Relaxed surfaces of BaTi4Zr2O13 (C2/m)

Miller indices refer to the conventional cell with roughly a = 15.5 Å, b = 3.9 Å, c = 9.4 Å, beta = 99.3°. A slab's termination, or an adsorbate's site, needn't be the most stable one. Unless it was free, the lattice is the bulk crystal's, which may come from another functional.

A (401) slab (4 Ba, 52 O, 16 Ti and 8 Zr atoms), relaxed in r2SCAN with the first 28 atoms held:
80
Lattice="3.8829 0 0 -1.9414 21.3001 0 0 0 29.1965" pbc="T T F"
O 0 6.012 12.152
O 1.941 4.107 12.266
O 1.941 8.307 12.516
Zr 1.941 6.28 12.586
O 1.941 12.634 12.967
Zr 1.941 18.988 13.348
O 1.941 16.962 13.418
O 1.941 21.161 13.668
O 0 19.257 13.781
Ti 1.941 0.306 14.014
O 0 3.887 13.977
O 1.941 2.003 14.298
Ti 1.941 3.919 14.541
O 1.941 5.967 14.495
Ba 0 8.301 14.656
O 1.941 10.636 14.817
Ti 1.941 12.684 14.771
O 1.941 14.599 15.013
O 0 12.716 15.334
Ti 1.941 16.297 15.297
O 1.941 18.646 15.53
O 0 16.741 15.644
O 0 20.941 15.894
Zr 0 18.914 15.964
O 1.941 3.969 16.345
Zr 1.941 10.323 16.726
O 1.941 8.296 16.796
O 1.941 12.496 17.046
O 0 10.733 7.91
O 0 7.152 8.056
O 0 14.263 8.238
Ti 0 8.923 8.491
O 1.941 9.012 8.78
Ti 0 12.302 8.772
Zr 1.941 14.852 8.835
O 1.941 12.57 8.855
O 1.941 16.64 9.355
O 0 0.399 9.666
Ba 1.941 2.066 9.733
Zr 0 6.171 9.824
O 0 4.226 10.01
O 1.941 6.59 10.34
O 0 8.575 10.369
O 0 12.423 10.631
Ti 1.941 8.987 10.774
O 1.941 14.44 10.792
O 1.941 10.663 11.034
Ti 1.941 12.599 11.219
Ba 0 16.787 11.308
O 1.941 19.316 11.382
Ti 1.941 21.208 11.354
O 0 2.057 11.682
O 1.941 0.163 11.789
Ti 0 3.713 12.096
O 0 10.431 17.25
O 1.941 16.503 17.338
Ti 0 12.896 17.495
O 0 14.566 17.749
O 0 18.57 17.876
Ti 0 16.48 17.978
Ti 1.941 3.826 18.183
O 1.941 5.826 18.217
O 1.941 2.025 18.431
Ti 1.941 7.494 18.527
O 0 4.047 18.684
O 0 7.885 18.929
O 1.941 9.865 18.996
O 0 12.184 19.232
Zr 0 10.264 19.525
Ba 1.941 18.884 19.65
O 0 16.787 19.652
Zr 1.941 1.403 20.298
O 0 20.819 20.312
O 1.941 3.792 20.401
Ti 0 4.049 20.547
O 1.941 7.363 20.496
Ti 0 7.46 20.804
O 0 2.044 20.924
O 0 9.19 21.28
O 0 5.618 21.389

A (110) slab (6 Ba, 78 O, 24 Ti and 12 Zr atoms), relaxed in r2SCAN with the first 42 atoms held:
120
Lattice="9.3008 0 0 2.488 15.9514 0 0 0 27.0983" pbc="T T F"
Ba 4.65 0.473 11.666
Ba 5.894 8.448 11.666
O 2.028 6.28 12.21
O 3.272 14.256 12.21
O 4.67 5.38 12.436
O 5.914 13.355 12.436
O 7.69 4.583 12.636
O 8.934 12.558 12.636
Ti 2.567 4.341 12.697
Ti 3.811 12.317 12.697
O 1.088 3.487 12.911
Zr 5.782 3.528 12.901
O 2.332 11.463 12.911
Zr 7.026 11.503 12.901
Ti 8.692 2.593 13.136
O 3.868 2.877 13.064
Ti 9.936 10.569 13.136
O 5.112 10.853 13.064
O 6.767 1.913 13.306
O 8.011 9.889 13.306
O 9.301 0.945 13.549
O 10.545 8.921 13.549
O 3.778 7.953 13.792
O 5.022 15.928 13.792
O 6.677 6.989 14.034
Ti 1.853 7.273 13.963
O 7.921 14.964 14.034
Ti 3.097 15.249 13.963
Zr 4.763 6.338 14.197
O 9.457 6.379 14.187
Zr 6.007 14.314 14.197
O 10.701 14.355 14.187
Ti 7.978 5.525 14.401
Ti 9.222 13.5 14.401
O 2.855 5.283 14.462
O 4.099 13.259 14.462
O 5.875 4.487 14.662
O 7.119 12.462 14.662
O 8.517 3.586 14.888
O 9.761 11.562 14.888
Ba 4.65 1.418 15.432
Ba 5.894 9.393 15.432
O 7.631 1.516 8.205
O 6.691 13 8.426
O 5.109 10.746 8.517
Ba 9.352 15.011 8.451
O 4.407 4.04 8.557
O 1.251 2.671 8.715
O 2.013 5.622 8.658
O 8.374 9.477 8.687
Zr 7.122 11.065 8.727
O 3.459 13.479 8.691
O 2.198 10.645 8.771
Zr 6.011 2.675 8.897
Ti 2.502 3.987 8.96
Ti 3.645 11.695 9.049
O 7.83 3.776 9.102
O 9.081 11.912 9.056
O 5.258 0.979 9.283
Ti 8.965 2.049 9.393
Ti 9.948 9.97 9.496
O 9.249 0.201 9.823
O 10.526 8.276 10.058
Zr 4.795 5.35 10.319
Ti 1.837 6.654 10.349
O 3.785 7.003 10.262
Zr 6.078 13.449 10.267
Ti 3.193 14.585 10.297
O 5.02 15.1 10.319
O 6.638 6.059 10.442
O 10.71 13.659 10.4
O 9.473 5.639 10.511
O 7.999 14.089 10.58
O 2.878 4.219 10.74
Ti 8.018 4.744 10.69
O 6.92 11.379 10.712
Ti 9.304 12.683 10.738
O 5.786 3.392 10.803
O 4.17 12.194 10.772
O 8.629 2.643 11.172
O 9.772 10.691 11.202
O 1.916 7.223 15.926
O 3.261 15.126 15.897
O 4.759 6.474 16.295
O 8.862 13.624 16.327
Ti 2.527 5.122 16.408
O 7.667 5.647 16.358
Ti 3.729 13.134 16.36
O 6.112 14.439 16.386
O 5.034 11.728 16.519
O 1.072 4.227 16.588
Ti 8.708 3.212 16.75
O 3.907 3.807 16.656
O 2.323 12.159 16.698
O 6.76 2.864 16.836
Zr 5.75 4.516 16.779
O 8.013 10.718 16.779
Ti 9.839 11.232 16.802
Zr 6.955 12.368 16.831
O 9.319 1.59 17.041
O 10.596 9.665 17.275
Ti 3.085 15.847 17.602
Ti 1.58 7.817 17.705
O 5.287 8.887 17.815
O 2.715 6.09 17.996
O 3.951 13.905 18.042
Ti 9.388 14.122 18.049
Ti 8.043 5.879 18.138
Zr 4.534 7.191 18.202
O 10.835 15.172 18.328
O 2.17 0.389 18.412
O 8.532 4.244 18.44
O 9.294 7.195 18.384
O 9.574 12.338 18.408
Zr 5.91 14.752 18.371
O 6.138 5.826 18.542
Ba 3.681 10.806 18.648
O 7.923 15.071 18.582
O 6.342 12.817 18.672
O 2.914 8.35 18.893

A (11-1) slab (3 Ba, 39 O, 12 Ti and 6 Zr atoms), relaxed in r2SCAN with the first 26 atoms held:
60
Lattice="8.0721 0 0 -2.3672 9.7969 0 0 0 26.4703" pbc="T T F"
Ti 0.45 9.58 11.263
O 4.65 0.737 11.393
O 3.699 5.694 11.433
O 0.621 3.202 11.545
O -0.796 8.043 11.505
Ti 2.453 4.157 11.675
O 1.8 7.909 12.241
Zr 0.142 6.453 12.344
O 3.525 3.012 12.384
O 6.77 5.169 12.44
O 2.859 0.289 13.22
Ti 4.67 1.678 13.182
O 6.204 2.627 13.235
Ba 5.021 7.525 13.235
Ti -0.333 3.575 13.288
O 1.478 4.964 13.251
O 5.638 0.084 14.031
O 0.811 2.241 14.087
Zr 1.828 8.597 14.126
O 0.169 7.141 14.229
Ti 1.883 1.096 14.796
O 3.716 2.051 14.925
O 2.765 7.007 14.965
O -1.73 9.356 15.038
O -0.313 4.516 15.078
Ti 1.519 5.47 15.207
O 2.635 3.693 7.232
O 1.325 1.516 8.306
Ti 2.932 2.261 8.275
O 4.593 1.523 8.515
O 2.592 6.491 8.47
Zr 1.588 4.819 8.552
O -0.107 3.807 8.956
Ti 5.405 0.341 9.792
O 2.677 3.505 9.76
O 1.462 8.907 9.76
Ti 0.437 2.171 9.873
O 6.853 1.585 10.084
O 4.054 8.647 10.095
Ba 5.664 4.03 10.266
Zr 2.662 7.214 10.311
O 1.17 5.692 10.586
O 1.754 1.012 10.712
O 2.583 4.241 15.759
O 0.8 9.358 15.885
Ba 6.745 1.223 16.205
Zr -0.692 7.836 16.16
O 5.556 3.668 16.386
O 5.988 6.403 16.375
Ti 3.9 3.082 16.597
O 1.66 1.748 16.711
Ti -1.068 4.913 16.679
O 0.507 6.143 16.711
O 4.444 1.446 17.515
Zr 2.749 0.434 17.918
O -0.257 3.731 17.955
O -0.622 8.559 18.001
Ti 1.404 2.992 18.196
O 3.011 3.738 18.164
O 1.702 1.561 19.238
